Relaxed structures: Fm-3m Cu(110) on Fdd2 Ba3P4(100)

12 cells of Cu(110) on 2 of Ba3P4(100), with [1-1-1] along [001]; the film is strained by +4.2% and +0.0% in the plane and −1.2% along its normal. The learned potential PET-MAD placed the film on the substrate, for up to three pairs of terminations. DFT then relaxed up to 6 Å on each side of the interface, with the rest of the substrate held and the rest of the film rigid, and the same atoms of each slab alone.

The interface (Ba36Cu120P48), relaxed in r2SCAN+rVV10:
204
Lattice="6.1838 0 0 0 18.217 0 0 0 48" pbc="T T F"
P 4.902 2.938 6.793
P 1.81 12.047 6.793
P 5.081 4.742 7.924
P 1.99 13.851 7.924
Ba 2.022 3.933 8.118
Ba 5.114 13.041 8.118
Ba 5.094 7.509 9.022
Ba 2.002 16.618 9.022
Ba 4.992 1.709 9.476
Ba 1.9 10.817 9.476
P 4.453 4.696 10.202
P 1.361 13.805 10.202
P 1.821 1.351 10.333
P 4.913 10.46 10.333
P 2.807 6.134 10.709
P 5.899 15.242 10.709
P 3.121 0.003 11.534
P 0.029 9.111 11.534
Ba 0.055 5.976 12.548
Ba 3.147 15.085 12.548
Ba 0.003 0 12.64
Ba 3.095 9.108 12.64
Ba 3.145 3.077 12.718
Ba 0.053 12.185 12.718
P 6.146 9.052 13.794
P 3.054 18.161 13.794
P 0.13 3.161 14.075
P 3.222 12.27 14.075
P 4.768 7.716 14.911
P 1.676 16.824 14.911
P 1.508 4.498 15.193
P 4.6 13.606 15.193
Ba 4.641 4.554 16.346
Ba 1.599 7.631 16.269
Ba 1.549 13.663 16.346
Ba 4.691 16.739 16.269
Ba 1.599 1.478 16.424
Ba 4.691 10.586 16.424
P 1.508 4.611 17.5
P 4.6 13.719 17.5
P 4.768 1.393 17.781
P 1.676 10.501 17.781
P 0.13 5.947 18.617
P 3.222 15.056 18.617
P 6.146 0.056 18.899
P 3.054 9.165 18.899
Ba 3.145 6.032 19.974
Ba 0.053 15.14 19.974
Ba 3.095 0 20.052
Ba 0.053 3.077 20.13
Ba 0.003 9.108 20.052
Ba 3.145 12.185 20.13
P 3.054 9.052 21.206
P 6.146 18.161 21.206
P 3.222 3.161 21.487
P 0.13 12.27 21.487
P 1.676 7.716 22.323
P 4.768 16.824 22.323
P 4.6 4.498 22.605
P 1.508 13.606 22.605
Ba 1.54 4.56 23.711
Ba 4.674 7.683 23.67
Ba 1.559 16.804 23.72
Ba 4.636 13.63 23.775
Ba 4.598 1.492 23.869
Ba 1.614 10.591 23.853
P 4.606 4.601 24.898
P 1.516 13.762 24.901
P 1.462 1.568 25.268
P 4.687 10.563 25.362
P 3.235 5.977 25.948
P 0.093 15.027 26.021
P 0.024 9.185 26.23
P 2.913 0.269 26.32
Ba 0.185 6.154 27.121
Ba 3.049 15.27 27.412
Ba 6.033 18.123 27.505
Ba 3.238 8.757 27.647
Ba 0.342 12.096 27.554
Ba 2.965 3.255 27.717
P 0.023 9.06 28.495
P 2.993 0.024 28.569
P 5.652 14.727 29.344
P 5.117 4.914 29.531
Cu 5.459 7.699 30.149
Cu 1.482 0.162 30.243
Cu 3.647 1.474 30.216
Cu 5.676 2.872 30.168
Cu 3.363 6.223 30.247
Cu 1.409 9.464 30.215
Cu 1.234 4.782 30.27
Cu 3.409 10.985 30.289
Cu 1.415 13.976 30.301
Cu 5.385 12.565 30.355
Cu 3.586 15.295 30.426
Cu 5.63 16.802 30.361
Cu 3.542 3.928 31.232
Cu 1.559 2.453 31.383
Cu 1.425 7.131 31.385
Cu 3.456 8.604 31.353
Cu 5.485 10.175 31.358
Cu 1.336 11.675 31.402
Cu 5.666 0.845 31.457
Cu 3.37 13.126 31.515
Cu 1.527 16.165 31.5
Cu 3.566 17.594 31.536
Cu 5.544 5.649 31.617
Cu 5.584 14.66 31.698
Cu 5.645 3.259 32.644
Cu 1.514 0.235 32.714
Cu 3.593 1.753 32.662
Cu 1.521 4.795 32.685
Cu 3.475 6.376 32.715
Cu 5.54 7.92 32.651
Cu 1.409 9.381 32.656
Cu 3.471 10.853 32.706
Cu 5.534 12.353 32.765
Cu 1.444 13.89 32.799
Cu 3.5 15.412 32.834
Cu 5.621 16.945 32.799
Cu 1.507 2.534 33.911
Cu 3.576 4.052 33.872
Cu 1.415 7.089 33.916
Cu 3.485 8.615 33.921
Cu 5.558 10.109 33.936
Cu 1.449 11.626 33.945
Cu 5.622 1.037 33.961
Cu 5.595 5.569 33.979
Cu 3.526 13.135 33.987
Cu 5.582 14.66 34.046
Cu 1.46 16.192 33.994
Cu 3.55 17.734 33.985
Cu 1.481 0.271 35.179
Cu 3.542 1.798 35.166
Cu 5.61 3.301 35.16
Cu 1.489 4.803 35.165
Cu 3.515 6.331 35.168
Cu 5.564 7.852 35.168
Cu 1.446 9.355 35.158
Cu 3.518 10.87 35.182
Cu 5.596 12.381 35.214
Cu 1.477 13.911 35.221
Cu 3.526 15.443 35.233
Cu 5.593 16.974 35.222
Cu 5.592 1.018 36.436
Cu 1.469 2.536 36.436
Cu 3.53 4.054 36.436
Cu 5.592 5.572 36.436
Cu 1.469 7.09 36.436
Cu 3.53 8.608 36.436
Cu 5.592 10.126 36.436
Cu 1.469 11.644 36.436
Cu 3.53 13.162 36.436
Cu 5.592 14.68 36.436
Cu 1.469 16.198 36.436
Cu 3.53 17.717 36.436
Cu 1.47 0.258 37.66
Cu 3.531 1.776 37.66
Cu 5.592 3.294 37.66
Cu 1.47 4.813 37.66
Cu 3.531 6.331 37.66
Cu 5.592 7.849 37.66
Cu 1.47 9.367 37.66
Cu 3.531 10.885 37.66
Cu 5.592 12.403 37.66
Cu 1.47 13.921 37.66
Cu 3.531 15.439 37.66
Cu 5.592 16.957 37.66
Cu 5.595 1.022 38.873
Cu 1.473 2.54 38.873
Cu 3.534 4.058 38.873
Cu 5.595 5.576 38.873
Cu 1.473 7.094 38.873
Cu 3.534 8.612 38.873
Cu 5.595 10.13 38.873
Cu 1.473 11.648 38.873
Cu 3.534 13.166 38.873
Cu 5.595 14.685 38.873
Cu 1.473 16.203 38.873
Cu 3.534 17.721 38.873
Cu 1.471 0.26 40.17
Cu 3.533 1.778 40.17
Cu 5.594 3.296 40.17
Cu 1.471 4.814 40.17
Cu 3.533 6.332 40.17
Cu 5.594 7.85 40.17
Cu 1.471 9.368 40.17
Cu 3.533 10.886 40.17
Cu 5.594 12.405 40.17
Cu 1.471 13.923 40.17
Cu 3.533 15.441 40.17
Cu 5.594 16.959 40.17
Cu 5.593 1.018 41.266
Cu 1.471 2.536 41.266
Cu 3.532 4.054 41.266
Cu 5.593 5.572 41.266
Cu 1.471 7.091 41.266
Cu 3.532 8.609 41.266
Cu 5.593 10.127 41.266
Cu 1.471 11.645 41.266
Cu 3.532 13.163 41.266
Cu 5.593 14.681 41.266
Cu 1.471 16.199 41.266
Cu 3.532 17.717 41.266

The strained slab of Fm-3m Cu(110) alone (Cu120), relaxed in r2SCAN+rVV10:
120
Lattice="6.1838 0 0 0 18.217 0 0 0 24" pbc="T T F"
Cu 1.468 0.281 6.524
Cu 3.529 1.799 6.524
Cu 5.59 3.317 6.524
Cu 1.468 4.835 6.524
Cu 3.529 6.353 6.524
Cu 5.59 7.871 6.524
Cu 1.468 9.389 6.524
Cu 3.529 10.908 6.524
Cu 5.59 12.426 6.524
Cu 1.468 13.944 6.524
Cu 3.529 15.462 6.524
Cu 5.59 16.98 6.524
Cu 5.59 1.04 7.614
Cu 1.468 2.558 7.614
Cu 3.529 4.076 7.614
Cu 5.59 5.594 7.614
Cu 1.468 7.112 7.614
Cu 3.529 8.63 7.614
Cu 5.59 10.148 7.614
Cu 1.468 11.666 7.614
Cu 3.529 13.184 7.614
Cu 5.59 14.703 7.614
Cu 1.468 16.221 7.614
Cu 3.529 17.739 7.614
Cu 1.467 0.281 8.919
Cu 3.529 1.799 8.919
Cu 5.59 3.317 8.919
Cu 1.467 4.835 8.919
Cu 3.529 6.353 8.919
Cu 5.59 7.871 8.919
Cu 1.467 9.389 8.919
Cu 3.529 10.907 8.919
Cu 5.59 12.425 8.919
Cu 1.467 13.943 8.919
Cu 3.529 15.461 8.919
Cu 5.59 16.98 8.919
Cu 5.59 1.039 10.134
Cu 1.467 2.557 10.134
Cu 3.528 4.075 10.134
Cu 5.59 5.593 10.134
Cu 1.467 7.111 10.134
Cu 3.528 8.629 10.134
Cu 5.59 10.148 10.134
Cu 1.467 11.666 10.134
Cu 3.528 13.184 10.134
Cu 5.59 14.702 10.134
Cu 1.467 16.22 10.134
Cu 3.528 17.738 10.134
Cu 1.467 0.28 11.373
Cu 3.528 1.798 11.373
Cu 5.589 3.316 11.373
Cu 1.467 4.834 11.373
Cu 3.528 6.352 11.373
Cu 5.589 7.87 11.373
Cu 1.467 9.389 11.373
Cu 3.528 10.906 11.373
Cu 5.589 12.425 11.373
Cu 1.467 13.943 11.373
Cu 3.528 15.461 11.373
Cu 5.589 16.979 11.373
Cu 5.589 1.039 12.615
Cu 1.467 2.557 12.615
Cu 3.528 4.075 12.615
Cu 5.589 5.593 12.615
Cu 1.467 7.111 12.615
Cu 3.528 8.63 12.615
Cu 5.589 10.148 12.615
Cu 1.467 11.666 12.615
Cu 3.528 13.184 12.615
Cu 5.589 14.702 12.615
Cu 1.467 16.22 12.615
Cu 3.528 17.738 12.615
Cu 1.467 0.28 13.838
Cu 3.528 1.798 13.838
Cu 5.59 3.316 13.838
Cu 1.467 4.834 13.838
Cu 3.528 6.352 13.838
Cu 5.59 7.87 13.838
Cu 1.467 9.388 13.838
Cu 3.528 10.906 13.838
Cu 5.59 12.425 13.838
Cu 1.467 13.943 13.838
Cu 3.528 15.461 13.838
Cu 5.59 16.979 13.838
Cu 5.593 1.043 15.052
Cu 1.47 2.561 15.052
Cu 3.532 4.079 15.052
Cu 5.593 5.597 15.052
Cu 1.47 7.115 15.052
Cu 3.532 8.634 15.052
Cu 5.593 10.152 15.052
Cu 1.47 11.67 15.052
Cu 3.532 13.188 15.052
Cu 5.593 14.706 15.052
Cu 1.47 16.224 15.052
Cu 3.532 17.742 15.052
Cu 1.469 0.281 16.348
Cu 3.53 1.799 16.348
Cu 5.592 3.317 16.348
Cu 1.469 4.836 16.348
Cu 3.53 6.354 16.348
Cu 5.592 7.872 16.348
Cu 1.469 9.39 16.348
Cu 3.53 10.908 16.348
Cu 5.592 12.426 16.348
Cu 1.469 13.944 16.348
Cu 3.53 15.462 16.348
Cu 5.592 16.98 16.348
Cu 5.591 1.04 17.444
Cu 1.468 2.558 17.444
Cu 3.529 4.076 17.444
Cu 5.591 5.594 17.444
Cu 1.468 7.112 17.444
Cu 3.529 8.63 17.444
Cu 5.591 10.148 17.444
Cu 1.468 11.666 17.444
Cu 3.529 13.184 17.444
Cu 5.591 14.703 17.444
Cu 1.468 16.221 17.444
Cu 3.529 17.739 17.444
